Relaxed structures from a DFT study of CH3N(CH3)CHC(CH3)(O)O adsorbed on Cu(111)

They can include metastable forms and reference structures, such as a clean host or a free molecule. Learned potentials proposed many of the starting structures, and made any amorphous part.

A slab (C5Cu64H10NO2), relaxed in rev-vdW-DF2 with the first 32 atoms held:
82
Lattice="10.2041 0 0 -5.102 8.837 0 0 0 25" pbc="T T F"
Cu 1.276 0.736 6
Cu 3.826 0.736 6
Cu 6.378 0.736 6
Cu 8.929 0.736 6
Cu 0 2.946 6
Cu 2.551 2.946 6
Cu 5.102 2.946 6
Cu 7.653 2.946 6
Cu -1.276 5.155 6
Cu 1.275 5.155 6
Cu 3.826 5.155 6
Cu 6.378 5.155 6
Cu -2.551 7.364 6
Cu 0 7.364 6
Cu 2.551 7.364 6
Cu 5.102 7.364 6
Cu 0 0 8.083
Cu 2.551 0 8.083
Cu 5.102 0 8.083
Cu 7.653 0 8.083
Cu -1.276 2.209 8.083
Cu 1.275 2.209 8.083
Cu 3.826 2.209 8.083
Cu 6.378 2.209 8.083
Cu -2.551 4.418 8.083
Cu 0 4.418 8.083
Cu 2.551 4.418 8.083
Cu 5.102 4.418 8.083
Cu -3.827 6.628 8.083
Cu -1.276 6.628 8.083
Cu 1.276 6.628 8.083
Cu 3.826 6.628 8.083
Cu -0.037 1.487 10.143
Cu 7.623 1.48 10.135
Cu -1.295 3.711 10.125
Cu 6.357 3.702 10.117
Cu -2.568 5.915 10.127
Cu -0.022 5.918 10.137
Cu -3.858 8.104 10.144
Cu 1.251 8.109 10.145
Cu 2.521 1.483 10.171
Cu 5.067 1.495 10.164
Cu 1.261 3.688 10.167
Cu 3.789 3.688 10.18
Cu 2.544 5.884 10.194
Cu 5.056 5.883 10.18
Cu 3.792 8.107 10.15
Cu -1.302 8.15 10.185
Cu 5.191 2.979 12.15
Cu 1.159 0.698 12.176
Cu 6.356 0.739 12.211
Cu 8.868 0.737 12.221
Cu -0.082 2.959 12.203
Cu 2.394 2.954 12.238
Cu 7.667 2.96 12.162
Cu -1.303 5.184 12.211
Cu 1.2 5.186 12.216
Cu 6.408 5.212 12.164
Cu -2.591 7.383 12.207
Cu -0.036 7.391 12.221
Cu 2.507 7.367 12.231
Cu 5.044 7.355 12.217
Cu 3.779 0.749 12.299
Cu 3.759 5.139 12.345
O 3.151 1.984 13.824
O 4.555 3.871 13.838
C 4.053 2.775 14.563
H 7.553 3.685 14.692
H 4.991 0.766 14.892
H 8.107 1.179 14.937
C 5.212 1.836 14.923
H 6.047 4.261 15.449
N 6.348 2.173 15.493
C 6.859 3.538 15.55
H 2.493 3.889 15.502
H 6.893 0.157 15.766
C 7.356 1.149 15.752
C 3.336 3.265 15.832
H 2.947 2.415 16.41
H 7.417 3.669 16.486
H 4.003 3.869 16.465
H 7.85 1.355 16.711

A slab (C5Cu64H10NO2), relaxed in rev-vdW-DF2 with the first 32 atoms held:
82
Lattice="10.2041 0 0 -5.102 8.837 0 0 0 25" pbc="T T F"
Cu 1.276 0.736 6
Cu 3.826 0.736 6
Cu 6.378 0.736 6
Cu 8.929 0.736 6
Cu 0 2.946 6
Cu 2.551 2.946 6
Cu 5.102 2.946 6
Cu 7.653 2.946 6
Cu -1.276 5.155 6
Cu 1.275 5.155 6
Cu 3.826 5.155 6
Cu 6.378 5.155 6
Cu -2.551 7.364 6
Cu 0 7.364 6
Cu 2.551 7.364 6
Cu 5.102 7.364 6
Cu 0 0 8.083
Cu 2.551 0 8.083
Cu 5.102 0 8.083
Cu 7.653 0 8.083
Cu -1.276 2.209 8.083
Cu 1.275 2.209 8.083
Cu 3.826 2.209 8.083
Cu 6.378 2.209 8.083
Cu -2.551 4.418 8.083
Cu 0 4.418 8.083
Cu 2.551 4.418 8.083
Cu 5.102 4.418 8.083
Cu -3.827 6.628 8.083
Cu -1.276 6.628 8.083
Cu 1.276 6.628 8.083
Cu 3.826 6.628 8.083
Cu 2.523 1.487 10.143
Cu 5.069 1.485 10.134
Cu 1.24 3.697 10.149
Cu 3.792 3.712 10.123
Cu 6.352 3.695 10.136
Cu 2.532 5.918 10.132
Cu 5.08 5.918 10.138
Cu -3.85 8.109 10.143
Cu -1.307 8.107 10.149
Cu 1.248 8.103 10.14
Cu -0.035 1.502 10.191
Cu 7.629 1.473 10.157
Cu -1.308 3.686 10.176
Cu -2.557 5.887 10.182
Cu -0.042 5.888 10.174
Cu 3.804 8.154 10.195
Cu 1.27 0.731 12.206
Cu 3.775 0.737 12.223
Cu 6.269 0.699 12.164
Cu 7.47 2.942 12.161
Cu 0.061 2.966 12.228
Cu 2.547 2.959 12.195
Cu 5.002 2.961 12.169
Cu 1.311 5.216 12.174
Cu 3.805 5.184 12.211
Cu 6.313 5.18 12.216
Cu -2.59 7.366 12.224
Cu -0.048 7.367 12.211
Cu 2.522 7.395 12.213
Cu 5.073 7.392 12.226
Cu 8.902 0.767 12.341
Cu -1.321 5.154 12.305
O 8.146 2.048 13.834
O -0.651 3.931 13.835
C -1.548 3.131 14.57
H 5.17 2.221 14.675
C 7.501 4.069 14.946
H 4.607 4.726 14.937
H -2.482 5.139 14.919
H 6.66 1.641 15.46
H 0.014 1.998 15.484
C 5.847 2.365 15.547
N 6.36 3.729 15.503
C -0.826 2.621 15.827
C 5.351 4.754 15.758
H 5.815 5.745 15.777
H -0.431 3.461 16.415
H 8.713 2.01 16.454
H 5.272 2.233 16.472
H 4.849 4.546 16.712

A slab (C5Cu64H10NO2), relaxed in rev-vdW-DF2 with the first 32 atoms held:
82
Lattice="10.2041 0 0 -5.102 8.837 0 0 0 25" pbc="T T F"
Cu 1.276 0.736 6
Cu 3.826 0.736 6
Cu 6.378 0.736 6
Cu 8.929 0.736 6
Cu 0 2.946 6
Cu 2.551 2.946 6
Cu 5.102 2.946 6
Cu 7.653 2.946 6
Cu -1.276 5.155 6
Cu 1.275 5.155 6
Cu 3.826 5.155 6
Cu 6.378 5.155 6
Cu -2.551 7.364 6
Cu 0 7.364 6
Cu 2.551 7.364 6
Cu 5.102 7.364 6
Cu 0 0 8.083
Cu 2.551 0 8.083
Cu 5.102 0 8.083
Cu 7.653 0 8.083
Cu -1.276 2.209 8.083
Cu 1.275 2.209 8.083
Cu 3.826 2.209 8.083
Cu 6.378 2.209 8.083
Cu -2.551 4.418 8.083
Cu 0 4.418 8.083
Cu 2.551 4.418 8.083
Cu 5.102 4.418 8.083
Cu -3.827 6.628 8.083
Cu -1.276 6.628 8.083
Cu 1.276 6.628 8.083
Cu 3.826 6.628 8.083
Cu 2.52 1.484 10.146
Cu 5.091 1.489 10.13
Cu -1.304 3.699 10.142
Cu 1.248 3.692 10.148
Cu 3.81 3.684 10.129
Cu 6.362 3.691 10.137
Cu -0.032 5.904 10.147
Cu 2.523 5.9 10.147
Cu 5.071 5.905 10.14
Cu 1.238 8.119 10.14
Cu -0.02 1.472 10.191
Cu 7.661 1.474 10.195
Cu -2.585 5.929 10.174
Cu -3.869 8.118 10.171
Cu -1.326 8.113 10.163
Cu 3.787 8.125 10.157
Cu 6.359 0.749 12.216
Cu 1.306 0.842 12.229
Cu 3.867 0.79 12.169
Cu -0.039 2.996 12.208
Cu 2.535 2.989 12.194
Cu 5.088 2.962 12.212
Cu 7.63 2.963 12.225
Cu 3.761 5.117 12.186
Cu 6.335 5.14 12.202
Cu -1.321 5.175 12.215
Cu 1.219 5.165 12.224
Cu 2.435 7.345 12.178
Cu 4.976 7.262 12.156
Cu -0.056 7.38 12.206
Cu 8.922 0.763 12.345
Cu -2.615 7.37 12.273
O 4.552 8.284 13.82
O -3.317 8.566 13.832
C -4.464 8.194 14.565
H 4.921 6.132 14.86
H -1.377 6.245 14.858
C 5.842 6.713 14.942
H 7.378 4.165 14.996
H 0.424 1.284 15.454
N -3.35 6.12 15.535
H -2.041 7.775 15.485
C -2.013 6.695 15.648
C 0.517 0.248 15.811
H 5.765 4.33 15.754
C 6.801 4.682 15.788
H 4.721 8.822 16.387
H 1.405 0.172 16.455
H -1.6 6.439 16.633
H 7.247 4.464 16.767

A slab (C5Cu64H10NO2), relaxed in rev-vdW-DF2 with the first 32 atoms held:
82
Lattice="10.2041 0 0 -5.102 8.837 0 0 0 25" pbc="T T F"
Cu 1.276 0.736 6
Cu 3.826 0.736 6
Cu 6.378 0.736 6
Cu 8.929 0.736 6
Cu 0 2.946 6
Cu 2.551 2.946 6
Cu 5.102 2.946 6
Cu 7.653 2.946 6
Cu -1.276 5.155 6
Cu 1.275 5.155 6
Cu 3.826 5.155 6
Cu 6.378 5.155 6
Cu -2.551 7.364 6
Cu 0 7.364 6
Cu 2.551 7.364 6
Cu 5.102 7.364 6
Cu 0 0 8.083
Cu 2.551 0 8.083
Cu 5.102 0 8.083
Cu 7.653 0 8.083
Cu -1.276 2.209 8.083
Cu 1.275 2.209 8.083
Cu 3.826 2.209 8.083
Cu 6.378 2.209 8.083
Cu -2.551 4.418 8.083
Cu 0 4.418 8.083
Cu 2.551 4.418 8.083
Cu 5.102 4.418 8.083
Cu -3.827 6.628 8.083
Cu -1.276 6.628 8.083
Cu 1.276 6.628 8.083
Cu 3.826 6.628 8.083
Cu -0.02 1.487 10.134
Cu 5.067 1.48 10.118
Cu 7.631 1.483 10.139
Cu -1.296 3.698 10.138
Cu 6.355 3.7 10.124
Cu -2.579 5.915 10.125
Cu -0.013 5.901 10.148
Cu -1.312 8.11 10.127
Cu 2.519 1.519 10.171
Cu 1.267 3.711 10.21
Cu 3.779 3.697 10.179
Cu 2.531 5.9 10.189
Cu 5.061 5.906 10.166
Cu -3.88 8.105 10.168
Cu 1.263 8.1 10.159
Cu 3.806 8.101 10.173
Cu 5.127 2.932 12.148
Cu 3.796 0.736 12.164
Cu 1.242 0.757 12.197
Cu 6.337 0.779 12.182
Cu 8.908 0.784 12.186
Cu -0.057 2.948 12.185
Cu 7.632 2.957 12.213
Cu -1.341 5.167 12.179
Cu 1.161 5.177 12.234
Cu 6.395 5.156 12.167
Cu -2.585 7.379 12.204
Cu -0.077 7.414 12.196
Cu 2.463 7.472 12.232
Cu 3.858 5.053 12.255
Cu 5.119 7.383 12.296
Cu 2.525 2.932 12.41
O 3.595 6.613 13.632
O 1.443 5.814 14.045
C 3.377 4.345 14.24
C 2.741 5.736 14.468
H 4.493 2.024 14.583
N 2.682 3.123 14.557
H 4.413 4.308 14.606
H 0.759 3.96 14.878
H 3.052 1.133 15.15
C 3.56 2.107 15.162
H 0.913 2.192 15.19
C 1.398 3.173 15.289
C 2.875 6.231 15.91
H 2.508 7.268 15.943
H 3.802 2.388 16.204
H 3.923 6.211 16.238
H 1.584 3.377 16.36
H 2.263 5.621 16.59

A slab (C5Cu64H10NO2), relaxed in rev-vdW-DF2 with the first 32 atoms held:
82
Lattice="10.2041 0 0 -5.102 8.837 0 0 0 25" pbc="T T F"
Cu 1.276 0.736 6
Cu 3.826 0.736 6
Cu 6.378 0.736 6
Cu 8.929 0.736 6
Cu 0 2.946 6
Cu 2.551 2.946 6
Cu 5.102 2.946 6
Cu 7.653 2.946 6
Cu -1.276 5.155 6
Cu 1.275 5.155 6
Cu 3.826 5.155 6
Cu 6.378 5.155 6
Cu -2.551 7.364 6
Cu 0 7.364 6
Cu 2.551 7.364 6
Cu 5.102 7.364 6
Cu 0 0 8.083
Cu 2.551 0 8.083
Cu 5.102 0 8.083
Cu 7.653 0 8.083
Cu -1.276 2.209 8.083
Cu 1.275 2.209 8.083
Cu 3.826 2.209 8.083
Cu 6.378 2.209 8.083
Cu -2.551 4.418 8.083
Cu 0 4.418 8.083
Cu 2.551 4.418 8.083
Cu 5.102 4.418 8.083
Cu -3.827 6.628 8.083
Cu -1.276 6.628 8.083
Cu 1.276 6.628 8.083
Cu 3.826 6.628 8.083
Cu 7.626 1.491 10.128
Cu 1.256 3.686 10.137
Cu 3.814 3.688 10.133
Cu -2.567 5.881 10.12
Cu 2.533 5.908 10.134
Cu -3.891 8.128 10.113
Cu -1.291 8.111 10.147
Cu -0.023 1.488 10.151
Cu 2.541 1.463 10.171
Cu 5.062 1.473 10.176
Cu -1.299 3.717 10.179
Cu 6.353 3.718 10.172
Cu -0.026 5.907 10.17
Cu 5.101 5.926 10.199
Cu 1.231 8.11 10.172
Cu 3.816 8.105 10.178
Cu -2.697 7.347 12.006
Cu 1.208 0.774 12.208
Cu 6.384 0.766 12.208
Cu 8.886 0.77 12.201
Cu 2.538 2.946 12.195
Cu -0.015 2.957 12.208
Cu 5.091 2.965 12.2
Cu 7.631 2.958 12.208
Cu 1.295 5.129 12.176
Cu 3.785 5.126 12.16
Cu 2.515 7.367 12.19
Cu 3.871 0.754 12.302
Cu -1.279 5.139 12.286
Cu 6.383 5.186 12.324
Cu 0.038 7.384 12.277
Cu 4.991 7.377 12.375
O -1.07 6.556 13.742
O -2.325 8.558 13.653
C -3.438 6.463 14.128
C -2.135 7.3 14.325
N 5.45 7.068 14.445
H 4.548 5.145 14.479
H 6.884 5.505 14.666
H 0.986 0.216 14.875
C 4.556 6.075 15.07
H 3.533 6.475 15.111
H 4.362 8.696 15.187
C 5.387 8.305 15.257
C -1.724 7.552 15.78
H -0.75 8.061 15.766
H 4.904 5.841 16.095
H -1.613 6.594 16.309
H -4.591 8.087 16.317
H -2.442 8.184 16.314
